Relaxed structures from a DFT study of Hf(HBr)(NH)Br adsorbed on Hf/N-terminated HfN(100)

They can include metastable forms and reference structures, such as a clean host or a free molecule. Learned potentials proposed many of the starting structures, and made any amorphous part.

A slab (Br2H2Hf41N41), relaxed in rev-vdW-DF2 with the first 40 atoms held:
86
Lattice="10.1277 0 0 0 10.1277 0 0 0 25" pbc="T T F"
N 0.01 0 6
Hf 5.074 0 6
N 3.048 1.013 6
Hf 8.112 1.013 6
Hf 1.023 2.026 6
N 6.087 2.026 6
Hf 4.061 3.038 6
N 9.125 3.038 6
N 2.035 4.051 6
Hf 7.099 4.051 6
Hf 0.01 5.064 6
N 5.074 5.064 6
Hf 3.048 6.077 6
N 8.112 6.077 6
N 1.023 7.089 6
Hf 6.087 7.089 6
N 4.061 8.102 6
Hf 9.125 8.102 6
Hf 2.035 9.115 6
N 7.099 9.115 6
Hf 0.01 0 8.265
N 5.074 0 8.265
Hf 3.048 1.013 8.265
N 8.112 1.013 8.265
N 1.023 2.026 8.265
Hf 6.087 2.026 8.265
N 4.061 3.038 8.265
Hf 9.125 3.038 8.265
Hf 2.035 4.051 8.265
N 7.099 4.051 8.265
N 0.01 5.064 8.265
Hf 5.074 5.064 8.265
N 3.048 6.077 8.265
Hf 8.112 6.077 8.265
Hf 1.023 7.089 8.265
N 6.087 7.089 8.265
Hf 4.061 8.102 8.265
N 9.125 8.102 8.265
N 2.035 9.115 8.265
Hf 7.099 9.115 8.265
Hf 5.085 0.021 10.522
Hf 8.099 1.044 10.516
Hf 1.01 2.037 10.523
Hf 4.093 3.044 10.518
Hf 10.11 5.054 10.524
Hf 3.062 6.067 10.524
Hf 6.093 7.061 10.523
Hf 9.114 8.085 10.524
Hf 2.037 9.116 10.511
N 3.048 1.019 10.56
N 6.086 2.022 10.569
N 9.119 3.04 10.568
Hf 7.095 4.044 10.646
N 2.039 4.052 10.563
N 5.077 5.059 10.569
N 8.107 6.068 10.558
N 1.025 7.085 10.555
N 4.066 8.106 10.559
N 7.099 9.117 10.557
N 0.002 10.126 10.559
Hf 3.029 1.012 12.701
Hf 2.034 4.054 12.704
Hf 1.032 7.09 12.702
Hf 4.054 8.119 12.702
Hf 7.104 9.107 12.696
Hf 0.017 10.111 12.699
N 8.132 0.984 12.764
N 4.03 3.033 12.766
Hf 9.195 3.013 12.811
N 0.033 5.074 12.8
Hf 5.013 5.109 12.811
Hf 8.143 6.137 12.802
N 6.072 7.115 12.799
N 9.14 8.134 12.811
N 2.036 9.114 12.843
N 5.063 10.11 12.835
N 1.037 2.019 12.86
Hf 6.058 1.97 12.935
N 7.095 4.041 12.864
N 3.034 6.084 12.862
N 6.192 2.232 15.043
Hf 7.082 4.01 14.957
Br 8.244 6.352 15.638
H 5.849 1.532 15.704
Br 6.96 3.625 17.878
H 7.575 4.82 18.403

A slab (Br2H2Hf41N41), relaxed in rev-vdW-DF2 with the first 40 atoms held:
86
Lattice="10.1277 0 0 0 10.1277 0 0 0 25" pbc="T T F"
N 0.01 0 6
Hf 5.074 0 6
N 3.048 1.013 6
Hf 8.112 1.013 6
Hf 1.023 2.026 6
N 6.087 2.026 6
Hf 4.061 3.038 6
N 9.125 3.038 6
N 2.035 4.051 6
Hf 7.099 4.051 6
Hf 0.01 5.064 6
N 5.074 5.064 6
Hf 3.048 6.077 6
N 8.112 6.077 6
N 1.023 7.089 6
Hf 6.087 7.089 6
N 4.061 8.102 6
Hf 9.125 8.102 6
Hf 2.035 9.115 6
N 7.099 9.115 6
Hf 0.01 0 8.265
N 5.074 0 8.265
Hf 3.048 1.013 8.265
N 8.112 1.013 8.265
N 1.023 2.026 8.265
Hf 6.087 2.026 8.265
N 4.061 3.038 8.265
Hf 9.125 3.038 8.265
Hf 2.035 4.051 8.265
N 7.099 4.051 8.265
N 0.01 5.064 8.265
Hf 5.074 5.064 8.265
N 3.048 6.077 8.265
Hf 8.112 6.077 8.265
Hf 1.023 7.089 8.265
N 6.087 7.089 8.265
Hf 4.061 8.102 8.265
N 9.125 8.102 8.265
N 2.035 9.115 8.265
Hf 7.099 9.115 8.265
Hf 8.087 1.011 10.519
Hf 1.046 2.011 10.521
Hf 4.069 3.005 10.525
Hf 7.09 4.03 10.523
Hf 0.014 5.062 10.512
Hf 3.059 6.086 10.525
Hf 6.071 7.105 10.514
Hf 9.122 8.105 10.513
Hf 2.071 9.122 10.518
N 3.037 1.014 10.561
N 6.082 2.023 10.559
N 9.134 3.034 10.556
N 2.042 4.047 10.558
N 5.076 5.055 10.563
N 8.107 6.071 10.554
N 1.027 7.094 10.563
N 4.066 8.11 10.582
N 7.089 9.118 10.576
N 0.011 10.126 10.559
Hf 5.057 0.012 10.656
Hf 9.137 3.038 12.699
Hf 2.034 4.068 12.701
Hf 5.08 5.057 12.706
Hf 8.118 6.06 12.699
Hf 1.011 7.083 12.707
Hf 0.001 10.12 12.696
N 8.138 1.008 12.792
N 1.001 2.032 12.819
Hf 6.15 2.074 12.798
N 4.062 3.056 12.788
N 7.116 4.073 12.821
N 0.012 5.057 12.844
N 6.11 7.059 12.79
Hf 4.061 8.019 12.827
N 9.134 8.092 12.846
N 2.008 9.091 12.763
Hf 7.148 9.073 12.754
N 5.062 0.022 12.91
Hf 2.989 1.028 12.92
N 3.045 6.056 12.852
N 3.185 0.833 15.006
Hf 4.944 10.081 15.038
Br 6.525 2.008 15.641
H 2.591 1.09 15.798
Br 4.835 7.824 16.324
H 5.186 7.822 18.02
